Relaxed structures: R-3 BaSnF6(11-20) on I-42d CuGaS2(101)

2 cells of BaSnF6(11-20) on 2 of CuGaS2(101), with [1-102] along [11-1]; the film is strained by +1.6% and −1.0% in the plane and +0.1% along its normal. The learned potential PET-MAD placed the film on the substrate, for up to three pairs of terminations. DFT then relaxed up to 6 Å on each side of the interface, with the rest of the substrate held and the rest of the film rigid, and the same atoms of each slab alone.

The interface (10 Ba, 20 Cu, 60 F, 20 Ga, 40 S and 10 Sn atoms), relaxed in r2SCAN+rVV10:
160
Lattice="-2.6528 5.8653 0 -7.9583 -5.8653 0 0 0 56" pbc="T T F"
S -6.952 1.563 6.92
S -1.647 1.563 6.92
Cu -8.031 -5.598 7.475
Cu -5.378 0.267 7.475
Cu -8.263 -3.011 8.127
Cu -5.611 2.854 8.127
S -9.19 -0.915 8.427
S -3.884 -0.915 8.427
Ga -7.873 0.956 8.878
Ga -2.568 0.956 8.878
S -6.598 -3.18 9.583
S -3.945 2.685 9.583
Ga -5.313 -1.379 10.172
Ga -2.66 4.486 10.172
S -6.64 0.38 10.757
S -1.335 0.38 10.757
Cu -7.958 -3.727 11.334
Cu -5.305 2.138 11.334
S -9.282 -1.967 11.934
S -3.977 -1.967 11.934
Cu -7.958 -0.2 12.525
Cu -2.653 -0.2 12.525
S -6.632 -4.301 13.114
S -3.979 1.565 13.114
Ga -5.306 -2.533 13.708
Ga -2.653 3.332 13.708
S -6.634 -0.767 14.3
S -1.329 -0.767 14.3
Ga -7.958 -4.866 14.891
Ga -5.306 0.999 14.891
S -6.632 2.767 15.485
S -1.326 2.767 15.485
Cu -7.958 -1.333 16.074
Cu -2.653 -1.333 16.074
S -9.282 0.433 16.666
S -3.977 0.433 16.666
Cu -5.306 -3.666 17.257
Cu -2.653 2.199 17.257
S -6.632 -1.901 17.846
S -3.979 3.964 17.846
Ga -5.306 -0.134 18.44
Ga -2.653 5.732 18.44
S -6.634 1.633 19.031
S -1.329 1.633 19.031
Ga -7.958 -2.466 19.623
Ga -5.306 3.399 19.623
S -9.285 -0.699 20.217
S -3.979 -0.699 20.217
Cu -7.958 1.066 20.806
Cu -2.653 1.066 20.806
S -6.629 -3.033 21.398
S -3.977 2.832 21.398
Cu -5.306 -1.267 21.989
Cu -2.653 4.599 21.989
S -6.632 0.499 22.578
S -1.326 0.499 22.578
Ga -7.958 -3.599 23.172
Ga -5.306 2.266 23.172
S -9.287 -1.833 23.763
S -3.982 -1.833 23.763
Ga -2.654 -0.068 24.343
Ga -7.933 -0.079 24.37
S -6.596 -4.168 24.929
S -4 1.679 24.97
Cu -2.659 3.448 25.549
Cu -5.286 -2.396 25.574
S -1.336 -0.635 26.1
S -6.628 -0.631 26.168
Cu -7.846 -4.84 26.709
Cu -5.254 1.101 26.834
S -9.118 -2.994 27.168
S -6.621 2.877 27.358
Ga -2.627 -1.187 27.926
Ga -8.003 -1.104 27.964
Ga -2.973 2.424 28.347
S -9.365 0.572 28.62
S -3.978 0.483 28.662
Ga -5.537 -3.416 28.947
S -3.792 4.078 29.463
S -6.716 -1.695 29.71
F -7.385 2.22 30.801
F -1.467 0.092 31.471
F -9.087 0.043 31.791
F -4.91 2.851 31.878
F -2.257 3.596 32.428
F -6.127 0.522 32.508
Sn -6.636 2.42 32.653
F -4.552 -1.563 32.751
Sn -2.748 5.487 32.791
Ba -7.441 -1.834 32.909
Ba -3.375 1.049 32.943
F -8.427 -4.361 33.337
F -5.661 -3.815 33.616
F -1.632 -0.924 33.931
F -9.467 -0.549 34.353
F -5.62 2.421 34.364
F -6.741 -0.285 35.03
F -2.758 2.625 35.032
F -3.906 0.043 35.399
F -7.845 -2.822 35.471
F -5 -2.289 36.063
F -0.986 0.651 36.102
Sn -5.462 -0.429 36.528
Ba -8.777 1.043 36.464
Sn -1.471 2.51 36.526
Ba -4.79 3.964 36.476
F -5.966 1.435 36.917
F -1.987 4.367 36.917
F -7.012 -0.947 37.612
F -3.033 1.985 37.612
F -8.166 -3.506 38.022
F -4.187 -0.573 38.022
F -5.393 -3.229 38.663
F -1.413 -0.296 38.663
F -9.203 0.078 39.071
F -5.223 3.011 39.071
F -6.271 0.629 39.765
F -2.292 3.562 39.765
Ba -7.442 -1.898 40.173
Ba -3.462 1.035 40.173
Sn -6.779 2.499 40.174
Sn -2.8 5.431 40.174
F -4.64 -1.498 40.58
F -0.66 1.435 40.58
F -5.686 -3.88 41.275
F -1.707 -0.947 41.275
F -9.493 -0.573 41.684
F -5.514 2.36 41.684
F -6.719 -0.296 42.326
F -2.74 2.636 42.326
F -7.876 -2.854 42.733
F -3.897 0.078 42.733
F -4.945 -2.303 43.428
F -0.966 0.629 43.428
Sn -5.454 -0.441 43.825
Sn -1.475 2.492 43.825
Ba -8.761 1.041 43.892
Ba -4.782 3.974 43.892
F -5.954 1.413 44.265
F -1.975 4.346 44.265
F -7.026 -0.964 44.911
F -3.046 1.969 44.911
F -8.161 -3.497 45.334
F -4.182 -0.564 45.334
F -5.38 -3.207 46.088
F -1.401 -0.274 46.088
F -9.244 0.052 46.432
F -5.265 2.984 46.432
F -6.418 0.612 47.22
F -2.438 3.545 47.22
Ba -7.465 -1.919 47.425
Ba -3.485 1.014 47.425
Sn -6.778 2.53 47.644
Sn -2.799 5.463 47.644
F -8.531 -4.354 47.992
F -4.552 -1.421 47.992
F -5.741 -3.656 48.702
F -1.762 -0.723 48.702
F -9.364 -0.681 48.994
F -5.385 2.252 48.994

The strained slab of R-3 BaSnF6(11-20) alone (10 Ba, 60 F and 10 Sn atoms), relaxed in r2SCAN+rVV10:
80
Lattice="-2.6528 5.8653 0 -7.9583 -5.8653 0 0 0 30.72" pbc="T T F"
F -5.483 -3.141 6.567
F -1.503 -0.208 6.567
F -9.118 -0.145 6.863
F -5.139 2.788 6.862
F -6.324 0.547 7.571
F -2.345 3.479 7.571
Sn -6.748 2.456 7.92
Sn -2.769 5.389 7.92
Ba -7.386 -1.895 8.118
Ba -3.407 1.038 8.118
F -8.44 -4.422 8.325
F -4.461 -1.49 8.325
F -5.61 -3.862 9.122
F -1.631 -0.928 9.122
F -9.469 -0.599 9.465
F -5.489 2.334 9.464
F -6.691 -0.324 10.206
F -2.712 2.609 10.206
F -7.832 -2.851 10.623
F -3.853 0.081 10.622
F -4.921 -2.295 11.276
F -0.942 0.638 11.276
Sn -5.418 -0.441 11.714
Ba -8.741 1.016 11.656
Sn -1.439 2.492 11.714
Ba -4.762 3.949 11.656
F -9.908 -1.512 12.103
F -5.929 1.421 12.103
F -6.976 -0.961 12.797
F -2.996 1.972 12.797
F -8.13 -3.519 13.207
F -4.151 -0.587 13.207
F -5.356 -3.243 13.848
F -1.377 -0.31 13.848
F -9.166 0.065 14.256
F -5.187 2.997 14.256
F -6.234 0.616 14.95
F -2.255 3.548 14.95
Ba -7.405 -1.912 15.359
Ba -3.426 1.021 15.359
Sn -6.743 2.485 15.36
Sn -2.764 5.417 15.36
F -8.582 -4.445 15.766
F -4.603 -1.512 15.766
F -5.649 -3.894 16.46
F -1.67 -0.961 16.46
F -9.456 -0.587 16.87
F -5.477 2.346 16.87
F -6.682 -0.31 17.511
F -2.703 2.623 17.511
F -7.839 -2.868 17.919
F -3.86 0.064 17.919
F -4.908 -2.317 18.613
F -0.929 0.616 18.613
Sn -5.417 -0.454 19.01
Sn -1.438 2.478 19.01
Ba -8.724 1.027 19.077
Ba -4.745 3.96 19.077
F -9.897 -1.533 19.451
F -5.918 1.4 19.451
F -6.989 -0.977 20.096
F -3.01 1.955 20.096
F -8.125 -3.511 20.519
F -4.146 -0.578 20.519
F -5.344 -3.22 21.273
F -1.365 -0.288 21.273
F -9.208 0.038 21.617
F -5.229 2.97 21.617
F -6.381 0.598 22.406
F -2.402 3.531 22.406
Ba -7.428 -1.932 22.611
Ba -3.449 1 22.611
Sn -6.742 2.517 22.83
Sn -2.763 5.449 22.83
F -8.494 -4.367 23.178
F -4.515 -1.435 23.178
F -5.705 -3.669 23.888
F -1.725 -0.737 23.888
F -9.327 -0.695 24.18
F -5.348 2.238 24.18

The interface (10 Ba, 20 Cu, 60 F, 20 Ga, 40 S and 10 Sn atoms), relaxed in r2SCAN+rVV10:
160
Lattice="-2.6528 5.8653 0 -7.9583 -5.8653 0 0 0 56" pbc="T T F"
S -9.284 -0.834 6.978
S -3.979 -0.834 6.978
S -6.692 -3.13 7.965
S -4.04 2.735 7.965
Ga -8.339 0.771 8.103
Ga -3.034 0.771 8.103
Ga -5.313 -1.472 8.657
Ga -2.661 4.394 8.657
S -6.557 0.371 9.386
S -1.252 0.371 9.386
Cu -7.859 -3.69 9.846
Cu -5.207 2.175 9.846
S -9.297 -1.992 10.488
S -3.992 -1.992 10.488
Cu -7.992 -0.219 11.068
Cu -2.686 -0.22 11.068
S -6.631 -4.296 11.68
S -3.979 1.569 11.68
Ga -5.306 -2.533 12.27
Ga -2.653 3.332 12.27
S -6.634 -0.767 12.861
S -1.329 -0.767 12.861
Ga -7.958 -4.866 13.452
Ga -5.306 0.999 13.452
S -6.632 2.767 14.046
S -1.326 2.767 14.046
Cu -7.958 -1.333 14.635
Cu -2.653 -1.333 14.635
S -9.282 0.433 15.227
S -3.977 0.433 15.227
Cu -5.306 -3.666 15.818
Cu -2.653 2.199 15.818
S -6.632 -1.901 16.408
S -3.979 3.964 16.408
Ga -5.306 -0.134 17.001
Ga -2.653 5.732 17.001
S -6.634 1.633 17.593
S -1.329 1.633 17.593
Ga -7.958 -2.466 18.184
Ga -5.306 3.399 18.184
S -9.285 -0.699 18.778
S -3.979 -0.699 18.778
Cu -7.958 1.066 19.367
Cu -2.653 1.066 19.367
S -6.629 -3.033 19.959
S -3.977 2.832 19.959
Cu -5.306 -1.267 20.55
Cu -2.653 4.599 20.55
S -6.632 0.499 21.14
S -1.326 0.499 21.14
Ga -7.958 -3.599 21.733
Ga -5.306 2.266 21.733
S -9.287 -1.833 22.325
S -3.982 -1.833 22.325
Ga -7.958 -0.067 22.916
Ga -2.653 -0.067 22.916
S -6.632 -4.165 23.51
S -3.979 1.701 23.51
Cu -5.306 -2.4 24.099
Cu -2.653 3.466 24.099
S -6.618 -0.637 24.677
S -1.332 -0.639 24.695
Cu -7.95 -4.75 25.281
Cu -5.297 1.124 25.291
S -1.309 2.892 25.835
S -6.647 2.873 25.877
Ga -7.942 -1.217 26.448
Ga -2.662 -1.247 26.462
S -9.217 0.591 27.012
S -3.981 0.538 27.061
Ga -2.549 2.249 27.658
Ga -5.233 -3.521 27.755
S -6.575 -1.686 28.248
S -3.882 4.07 28.195
Cu -0.243 0.238 28.408
Cu -5.599 0.37 28.585
Cu -8.062 -2.829 29.266
Cu -5.279 2.882 29.293
S -1.587 1.552 29.554
S -7.001 1.706 29.714
F -8.566 -0.763 31.347
F -4.374 2.363 31.388
F -5.568 -0.578 31.657
F -1.435 2.606 32.157
F -6.704 -2.838 32.367
F -2.688 0.189 32.435
Sn -7.178 -0.942 32.724
Ba -3.855 -2.351 32.902
Sn -3.15 2.06 32.906
Ba -7.796 -5.291 32.971
F -7.561 0.974 33.116
F -3.64 3.95 33.306
F -4.771 1.541 33.915
F -8.672 -1.34 33.97
F -5.908 -1.054 34.257
F -2.016 1.827 34.514
F -7.135 -3.71 35.036
F -3.175 -0.788 35.045
F -6.967 2.542 35.443
F -2.96 5.486 35.483
F -8.02 0.176 36.122
F -4.063 3.107 36.115
Ba -9.187 -2.365 36.526
Sn -1.893 -0.899 36.546
Ba -5.211 0.553 36.493
Sn -5.869 -3.836 36.55
F -6.382 -1.975 36.942
F -2.403 0.958 36.942
F -7.428 -4.357 37.636
F -3.449 -1.424 37.636
F -7.256 1.883 38.046
F -3.277 4.815 38.046
F -8.461 -0.773 38.687
F -4.482 2.159 38.687
F -5.639 -0.399 39.095
F -1.66 2.534 39.095
F -6.687 -2.78 39.789
F -2.708 0.152 39.789
Ba -7.858 -5.308 40.197
Ba -3.878 -2.375 40.197
Sn -7.196 -0.911 40.198
Sn -3.216 2.021 40.198
F -7.708 0.958 40.605
F -3.729 3.89 40.605
F -8.755 -1.424 41.299
F -4.775 1.508 41.299
F -5.93 -1.05 41.709
F -1.95 1.883 41.709
F -7.135 -3.706 42.35
F -3.156 -0.773 42.35
F -6.966 2.534 42.758
F -2.986 5.467 42.758
F -8.014 0.152 43.452
F -4.034 3.085 43.452
Sn -5.87 -3.85 43.849
Sn -1.891 -0.918 43.849
Ba -9.177 -2.369 43.916
Ba -5.198 0.564 43.916
F -6.37 -1.996 44.289
F -2.391 0.937 44.289
F -7.441 -4.373 44.935
F -3.462 -1.441 44.935
F -7.251 1.891 45.358
F -3.272 4.824 45.358
F -8.449 -0.751 46.112
F -4.47 2.182 46.112
F -5.681 -0.425 46.456
F -1.702 2.507 46.456
F -6.833 -2.798 47.245
F -2.854 0.135 47.245
Ba -7.881 -5.328 47.449
Ba -3.901 -2.396 47.449
Sn -7.194 -0.879 47.669
Sn -3.215 2.053 47.669
F -7.621 1.035 48.017
F -3.642 3.967 48.017
F -8.81 -1.2 48.727
F -4.831 1.733 48.727
F -5.801 -1.158 49.018
F -1.822 1.774 49.018
